Relaxed structures from a DFT study of one Li atom on free-standing monolayer 1H-MoSe2 with one Se vacancy in the upper face

They can include metastable forms and reference structures, such as a clean host or a free molecule. Learned potentials proposed many of the starting structures, and made any amorphous part.

A slab (LiMo27Se53, net moment 1 μB), relaxed in r2SCAN+rVV10:
81
Lattice="14.8664 8.5831 0 -14.8664 8.5831 0 0 0 17" pbc="T T F"
Se -1.644 2.885 6.548
Se 1.696 14.267 6.548
Se 0.007 17.149 6.482
Se 1.681 2.824 6.597
Se -4.936 2.855 6.632
Se -9.874 5.71 6.625
Se -6.582 5.719 6.645
Se -3.288 5.726 6.636
Se 0.027 5.726 6.625
Se -11.56 8.593 6.597
Se -1.632 8.582 6.645
Se 1.681 8.573 6.646
Se 8.285 8.575 6.646
Se 11.573 8.577 6.573
Se -3.278 11.438 6.646
Se 0.024 11.43 6.633
Se 3.334 11.423 6.636
Se 6.635 11.428 6.645
Se -4.937 14.294 6.635
Se -1.633 14.284 6.573
Se 3.329 5.7 6.651
Se 6.628 5.709 6.658
Se -8.246 8.583 6.651
Se -4.938 8.583 6.658
Se 4.983 8.565 6.658
Se -9.892 11.433 6.651
Se -6.589 11.436 6.658
Mo -1.577 0.974 8.145
Mo 0.076 15.281 8.144
Mo 0.018 3.781 8.243
Mo -11.563 6.675 8.243
Mo -13.295 9.467 8.206
Mo -3.254 15.266 8.25
Mo -6.581 3.808 8.299
Mo -3.267 3.8 8.273
Mo 3.308 3.778 8.297
Mo -8.242 6.67 8.298
Mo -4.932 6.668 8.307
Mo -1.629 6.665 8.292
Mo 1.674 6.66 8.299
Mo 4.975 6.656 8.316
Mo 8.291 6.669 8.304
Mo -9.922 9.525 8.297
Mo -6.595 9.53 8.316
Mo -3.278 9.537 8.31
Mo 0.026 9.53 8.3
Mo 3.328 9.528 8.307
Mo 6.639 9.525 8.31
Mo 9.958 9.532 8.281
Mo -8.242 12.385 8.316
Mo -4.926 12.396 8.304
Mo -1.613 12.408 8.281
Mo 1.677 12.403 8.273
Mo 4.977 12.39 8.292
Se -1.58 2.789 9.901
Se 1.601 2.756 9.907
Se -4.913 2.851 9.941
Se -9.918 5.729 9.93
Se -3.27 5.695 9.949
Se 0.021 5.678 9.93
Se -11.659 8.557 9.908
Se 11.705 8.592 9.889
Se 0.032 11.453 9.941
Se 3.317 11.453 9.949
Se -4.894 14.319 9.94
Se -1.553 14.392 9.889
Se 1.645 14.37 9.901
Se -6.589 5.715 9.96
Se 3.309 5.686 9.961
Se 6.638 5.714 9.97
Se -8.268 8.573 9.961
Se -4.933 8.577 9.967
Se -1.623 8.571 9.958
Se 1.673 8.569 9.96
Se 4.981 8.572 9.967
Se 8.314 8.58 9.956
Se -9.91 11.422 9.963
Se -6.58 11.441 9.97
Se 6.63 11.442 9.958
Se -3.259 11.461 9.956
Li -0.354 16.928 10.518

A slab (LiMo27Se53, net moment 1 μB), relaxed in r2SCAN+rVV10:
81
Lattice="14.8664 8.5831 0 -14.8664 8.5831 0 0 0 17" pbc="T T F"
Li 13.156 7.595 5.981
Se 0.01 0.007 7.512
Se -1.667 2.901 7.592
Se 1.671 2.854 7.633
Se -11.559 8.603 7.632
Se 11.53 8.603 7.611
Se -1.65 14.269 7.613
Se 1.678 14.273 7.592
Se -4.97 2.881 7.674
Se 4.958 2.863 7.695
Se -9.895 5.719 7.674
Se -6.607 5.73 7.697
Se -3.311 5.734 7.687
Se 0.005 5.738 7.674
Se 3.306 5.718 7.697
Se 6.598 5.718 7.705
Se 9.893 5.712 7.671
Se -8.262 8.588 7.697
Se -4.964 8.583 7.708
Se -1.656 8.582 7.696
Se 1.658 8.58 7.697
Se 4.951 8.577 7.708
Se 8.237 8.583 7.684
Se -6.615 11.439 7.705
Se -3.315 11.426 7.684
Se 0.009 11.422 7.674
Se 3.31 11.433 7.687
Se 6.604 11.442 7.695
Mo 1.57 0.905 9.227
Mo -1.59 0.99 9.18
Mo 0.065 15.297 9.181
Mo -6.608 3.819 9.347
Mo -3.291 3.804 9.318
Mo -0.002 3.789 9.286
Mo 3.29 3.794 9.338
Mo -11.585 6.687 9.286
Mo -8.265 6.679 9.349
Mo -1.651 6.669 9.344
Mo 1.652 6.669 9.35
Mo 8.264 6.679 9.345
Mo 11.578 6.686 9.281
Mo -9.936 9.536 9.338
Mo 0.003 9.535 9.348
Mo 9.914 9.547 9.309
Mo -4.951 12.402 9.345
Mo -1.642 12.396 9.309
Mo 1.649 12.415 9.318
Mo 4.95 12.403 9.344
Mo 6.602 3.812 9.362
Mo -4.955 6.673 9.359
Mo 4.95 6.668 9.365
Mo -6.617 9.536 9.365
Mo -3.304 9.539 9.357
Mo 3.301 9.539 9.36
Mo 6.608 9.536 9.357
Se -1.597 2.779 10.942
Se 1.585 2.756 10.943
Se -11.686 8.577 10.943
Se 11.681 8.608 10.897
Se -1.571 14.397 10.897
Se 1.61 14.395 10.943
Se 4.932 2.848 11.008
Se -4.936 2.85 10.984
Se -9.948 5.744 10.98
Se -6.614 5.721 11.012
Se -3.291 5.694 11
Se 0 5.679 10.98
Se 3.287 5.694 11.011
Se 6.616 5.725 11.016
Se 9.954 5.748 10.978
Se -8.292 8.583 11.011
Se -4.956 8.582 11.019
Se -1.647 8.576 11.008
Se 1.647 8.578 11.013
Se 4.954 8.584 11.019
Se 8.291 8.591 10.997
Se -6.601 11.451 11.016
Se -3.281 11.469 10.997
Se 0 11.467 10.984
Se 3.286 11.47 11
Se 6.603 11.452 11.008

A slab (LiMo27Se53, net moment 1 μB), relaxed in r2SCAN+rVV10:
81
Lattice="14.8664 8.5831 0 -14.8664 8.5831 0 0 0 17" pbc="T T F"
Li -0.018 15.225 6.015
Se -0.031 0.043 7.483
Se 1.697 14.265 7.549
Se -4.977 2.878 7.645
Se -1.69 2.904 7.565
Se 1.654 2.859 7.6
Se -9.891 5.726 7.634
Se -0.011 5.738 7.641
Se 9.874 5.728 7.64
Se -11.574 8.618 7.59
Se 11.523 8.606 7.573
Se -0.012 11.428 7.629
Se 3.307 11.425 7.646
Se -1.706 14.284 7.572
Se 4.945 2.873 7.659
Se -6.611 5.734 7.662
Se -3.323 5.741 7.654
Se 3.292 5.721 7.664
Se 6.585 5.725 7.671
Se -8.268 8.598 7.66
Se -4.973 8.593 7.674
Se -1.671 8.588 7.66
Se 1.646 8.58 7.659
Se 4.945 8.578 7.673
Se 8.234 8.59 7.654
Se -3.328 11.438 7.651
Se 6.599 11.445 7.661
Se -6.625 11.451 7.671
Mo 0.043 15.301 9.127
Mo 1.557 0.911 9.193
Mo -1.625 0.986 9.152
Mo -11.586 6.701 9.24
Mo 11.559 6.712 9.248
Mo -6.618 3.825 9.315
Mo -3.305 3.816 9.289
Mo -0.018 3.791 9.255
Mo 3.275 3.798 9.305
Mo 6.589 3.82 9.328
Mo -8.271 6.687 9.311
Mo -4.965 6.683 9.327
Mo -1.664 6.677 9.31
Mo 1.637 6.672 9.314
Mo 4.936 6.672 9.332
Mo 8.246 6.685 9.315
Mo -9.947 9.543 9.297
Mo -6.627 9.546 9.33
Mo -3.315 9.549 9.323
Mo -0.01 9.543 9.306
Mo 3.291 9.54 9.321
Mo 6.597 9.542 9.324
Mo 9.911 9.547 9.283
Mo -4.962 12.414 9.312
Mo -1.65 12.41 9.272
Mo 1.637 12.408 9.27
Mo 4.94 12.408 9.303
Se -1.616 2.786 10.911
Se 1.57 2.76 10.911
Se -0.015 5.684 10.946
Se -9.958 5.752 10.938
Se 9.939 5.759 10.947
Se -11.694 8.582 10.903
Se 11.663 8.614 10.884
Se -0.008 11.476 10.943
Se -1.581 14.416 10.856
Se 1.598 14.398 10.882
Se -4.948 2.858 10.954
Se 4.92 2.851 10.971
Se -6.624 5.729 10.978
Se -3.303 5.706 10.969
Se 3.271 5.698 10.977
Se 6.599 5.729 10.985
Se -8.303 8.592 10.973
Se -4.966 8.594 10.985
Se -1.657 8.587 10.971
Se 1.633 8.584 10.973
Se 4.942 8.588 10.984
Se 8.276 8.596 10.968
Se -6.613 11.46 10.981
Se -3.29 11.482 10.961
Se 3.273 11.473 10.957
Se 6.59 11.459 10.972

A slab (LiMo27Se53, net moment 1 μB), relaxed in r2SCAN+rVV10:
81
Lattice="14.8664 8.5831 0 -14.8664 8.5831 0 0 0 17" pbc="T T F"
Li -13.193 7.617 5.979
Se 14.819 8.583 7.511
Se -1.683 2.898 7.6
Se 1.653 2.855 7.627
Se -11.564 8.616 7.633
Se 11.543 8.596 7.627
Se 1.67 14.249 7.583
Se -1.673 14.287 7.609
Se -4.964 2.867 7.685
Se 4.961 2.875 7.689
Se -9.887 5.712 7.666
Se -6.601 5.726 7.698
Se -3.314 5.736 7.692
Se -0.005 5.739 7.674
Se 3.304 5.714 7.698
Se 6.605 5.722 7.708
Se 9.9 5.724 7.682
Se -8.249 8.591 7.69
Se -4.957 8.59 7.71
Se -1.661 8.586 7.697
Se 1.655 8.575 7.695
Se 4.961 8.568 7.71
Se 8.255 8.581 7.696
Se -6.609 11.448 7.706
Se -3.311 11.443 7.691
Se -0.009 11.422 7.671
Se 3.32 11.414 7.679
Se 6.614 11.433 7.698
Mo 1.536 0.92 9.224
Mo -1.59 0.992 9.195
Mo 0.034 15.285 9.173
Mo -3.294 3.81 9.327
Mo -0.012 3.792 9.286
Mo 3.283 3.786 9.335
Mo -8.265 6.681 9.343
Mo -1.655 6.674 9.346
Mo 1.647 6.666 9.348
Mo 11.586 6.693 9.296
Mo -9.927 9.543 9.323
Mo 0.001 9.535 9.346
Mo 9.926 9.541 9.329
Mo -1.64 12.415 9.317
Mo 1.652 12.395 9.304
Mo 4.952 12.397 9.337
Mo 3.285 15.262 9.273
Mo -6.606 3.817 9.353
Mo 6.602 3.814 9.361
Mo -4.956 6.679 9.362
Mo 4.949 6.662 9.367
Mo 8.265 6.678 9.356
Mo -6.615 9.541 9.362
Mo -3.303 9.547 9.361
Mo 3.304 9.53 9.355
Mo 6.613 9.531 9.363
Mo -4.95 12.409 9.352
Se 1.57 2.756 10.946
Se -11.692 8.58 10.917
Se 11.69 8.61 10.922
Se -1.569 14.404 10.918
Se 1.608 14.379 10.918
Se -1.602 2.788 10.952
Se -4.937 2.854 10.996
Se -6.618 5.726 11.012
Se -3.295 5.703 11.006
Se -0.006 5.681 10.981
Se 3.282 5.686 11.009
Se 6.612 5.72 11.021
Se 9.953 5.75 10.99
Se -8.295 8.587 11.003
Se -4.957 8.59 11.02
Se -1.648 8.582 11.01
Se 1.646 8.575 11.009
Se 4.954 8.577 11.02
Se 8.291 8.587 11.011
Se -9.936 11.426 11.002
Se -6.603 11.453 11.017
Se -3.28 11.477 11.003
Se 0.007 11.468 10.981
Se 3.286 11.462 10.992
Se 6.602 11.45 11.009
Se 4.915 14.325 10.97

A slab (LiMo27Se53, net moment 1 μB), relaxed in r2SCAN+rVV10:
81
Lattice="14.8664 8.5831 0 -14.8664 8.5831 0 0 0 17" pbc="T T F"
Se -1.68 3.531 6.452
Se 1.736 2.888 6.832
Se 0.045 5.92 6.938
Se -11.496 8.579 6.923
Se 1.77 14.202 6.885
Se -9.851 5.713 7.017
Se -6.584 5.754 7.046
Se 3.311 5.768 7.017
Se -3.358 5.899 6.992
Se -8.224 8.592 7.048
Se -9.877 11.449 7.016
Se 6.616 11.443 7.045
Se 9.89 11.422 6.998
Se 0.044 17.062 6.963
Se 6.591 5.718 7.077
Se -4.945 8.646 7.106
Se 4.941 8.591 7.062
Se 8.228 8.552 7.071
Se -1.661 8.684 7.083
Se 1.643 8.66 7.065
Se -6.606 11.434 7.098
Se 3.33 11.427 7.051
Se -3.283 11.485 7.138
Se -0.028 11.485 7.099
Se -5.031 14.245 7.07
Se -1.697 14.312 7.102
Li -1.564 1.523 7.206
Se 11.564 8.514 7.269
Mo 0.072 3.875 8.389
Mo -3.286 3.898 8.502
Mo -13.193 9.536 8.467
Mo 3.29 3.811 8.618
Mo -11.552 6.673 8.616
Mo 0.229 15.191 8.564
Mo -6.587 3.834 8.684
Mo 6.587 3.806 8.727
Mo -8.24 6.687 8.701
Mo -4.96 6.719 8.733
Mo -1.648 6.728 8.664
Mo 1.656 6.728 8.681
Mo 4.934 6.68 8.715
Mo -9.922 9.525 8.663
Mo 6.587 9.54 8.718
Mo 3.305 9.552 8.73
Mo 1.686 12.41 8.698
Mo 4.973 12.406 8.697
Mo 11.371 6.577 8.797
Mo 8.227 6.651 8.758
Mo -6.622 9.539 8.756
Mo 9.806 9.546 8.756
Mo -3.299 9.578 8.785
Mo 0.002 9.584 8.755
Mo -4.983 12.391 8.779
Mo -1.634 12.474 8.769
Mo 13.383 8.438 9.125
Se -1.552 2.409 9.672
Se 1.557 2.802 10.164
Se -0.006 5.623 10.229
Se -11.683 8.597 10.246
Se 4.886 2.844 10.326
Se -4.872 2.916 10.295
Se -3.252 5.674 10.297
Se 3.262 5.688 10.329
Se -9.919 5.753 10.325
Se 1.727 14.343 10.341
Se -6.604 5.724 10.371
Se 6.546 5.706 10.393
Se -8.312 8.58 10.372
Se -4.961 8.595 10.424
Se -1.634 8.576 10.401
Se 1.652 8.588 10.391
Se 4.938 8.583 10.384
Se 8.18 8.586 10.408
Se -6.656 11.427 10.418
Se -3.277 11.503 10.44
Se 0.031 11.513 10.404
Se 3.327 11.466 10.373
Se 6.627 11.47 10.356
Se -1.515 14.674 10.361
Se 11.312 8.491 10.548
Se -5.066 14.237 10.484

A slab (LiMo27Se53, net moment 1 μB), relaxed in r2SCAN+rVV10:
81
Lattice="14.8664 8.5831 0 -14.8664 8.5831 0 0 0 17" pbc="T T F"
Li -1.673 0.989 6.015
Se -14.814 8.59 7.485
Se 11.504 8.566 7.549
Se -4.963 2.881 7.63
Se -1.642 2.923 7.572
Se 1.692 2.885 7.575
Se -9.891 5.726 7.641
Se 0.025 5.754 7.641
Se -11.507 8.597 7.566
Se 8.242 8.592 7.647
Se -9.884 11.457 7.645
Se -4.96 14.289 7.635
Se -1.615 14.301 7.591
Se 1.65 14.307 7.6
Se -6.593 5.739 7.66
Se -3.296 5.749 7.651
Se 3.322 5.743 7.654
Se 6.613 5.731 7.661
Se -8.233 8.593 7.655
Se -4.938 8.596 7.674
Se -1.636 8.598 7.671
Se 1.667 8.604 7.671
Se 4.957 8.598 7.674
Se -6.594 11.444 7.663
Se -3.286 11.447 7.66
Se 0.016 11.45 7.659
Se 3.309 11.457 7.664
Se 6.609 11.453 7.66
Mo 13.228 9.484 9.127
Mo 0.034 3.802 9.248
Mo -13.2 9.497 9.154
Mo -3.269 15.268 9.241
Mo 0.013 15.364 9.194
Mo -6.597 3.823 9.307
Mo -3.294 3.81 9.272
Mo 3.314 3.812 9.283
Mo -11.573 6.706 9.255
Mo -8.252 6.689 9.31
Mo -4.939 6.682 9.323
Mo -1.633 6.676 9.312
Mo 1.667 6.685 9.315
Mo 4.965 6.684 9.325
Mo 8.277 6.687 9.304
Mo -9.909 9.54 9.289
Mo -6.596 9.544 9.327
Mo 6.617 9.549 9.322
Mo 9.927 9.548 9.271
Mo -3.285 9.551 9.33
Mo 0.014 9.553 9.328
Mo 3.311 9.558 9.332
Mo -8.245 12.405 9.315
Mo -4.939 12.405 9.312
Mo -1.628 12.428 9.298
Mo 1.652 12.434 9.305
Mo 4.961 12.415 9.314
Se -1.591 2.748 10.857
Se 1.629 2.76 10.884
Se -4.923 2.855 10.944
Se 0.019 5.683 10.947
Se -9.936 5.757 10.947
Se 9.961 5.75 10.939
Se -11.645 8.591 10.912
Se 11.67 8.586 10.883
Se -1.586 14.422 10.904
Se 1.607 14.429 10.912
Se 4.95 2.859 10.955
Se -6.601 5.728 10.972
Se -3.277 5.694 10.962
Se 3.307 5.703 10.968
Se 6.629 5.732 10.973
Se -8.273 8.593 10.97
Se -4.94 8.59 10.985
Se -1.634 8.582 10.981
Se 1.662 8.589 10.985
Se 4.967 8.595 10.985
Se 8.3 8.597 10.958
Se -6.592 11.458 10.978
Se -3.274 11.48 10.973
Se 0.01 11.482 10.972
Se 3.3 11.487 10.977
Se 6.618 11.463 10.974
